Relaxed surfaces of SnO2 (P42/mnm)

Miller indices refer to the conventional cell with roughly a = 4.8 Å, c = 3.2 Å. A slab's termination, or an adsorbate's site, needn't be the most stable one. Unless it was free, the lattice is the bulk crystal's, which may come from another functional.

A (110) slab (28 O and 14 Sn atoms), relaxed in r2SCAN with the first 8 atoms held:
42
Lattice="3.201 0 0 0 6.7313 0 0 0 37.0869" pbc="T T F"
O 0 0 16.484
O 0 3.366 17.237
Sn 0 0 18.543
O 1.6 1.307 18.543
Sn 1.6 3.366 18.543
O 1.6 5.425 18.543
O 0 3.366 19.85
O 0 0 20.603
O 0 0 7.086
Sn 1.6 0 8.251
O 1.6 2.118 8.3
O 1.6 4.613 8.3
Sn 0 3.366 8.564
O 0 0 9.708
O 0 3.366 10.553
Sn 0 0 11.746
O 1.6 1.32 11.811
O 1.6 5.411 11.811
Sn 1.6 3.366 11.884
O 0 3.366 13.152
O 0 0 13.843
Sn 1.6 0 15.156
O 1.6 2.061 15.18
Sn 0 3.366 15.201
O 1.6 4.67 15.18
Sn 1.6 0 21.931
O 1.6 2.061 21.907
Sn 0 3.366 21.886
O 1.6 4.67 21.907
O 0 0 23.244
O 0 3.366 23.935
Sn 1.6 3.366 25.203
Sn 0 0 25.341
O 1.6 1.32 25.276
O 1.6 5.411 25.276
O 0 3.366 26.534
O 0 0 27.379
Sn 0 3.366 28.523
Sn 1.6 0 28.836
O 1.6 2.118 28.787
O 1.6 4.613 28.787
O 0 0 30.001
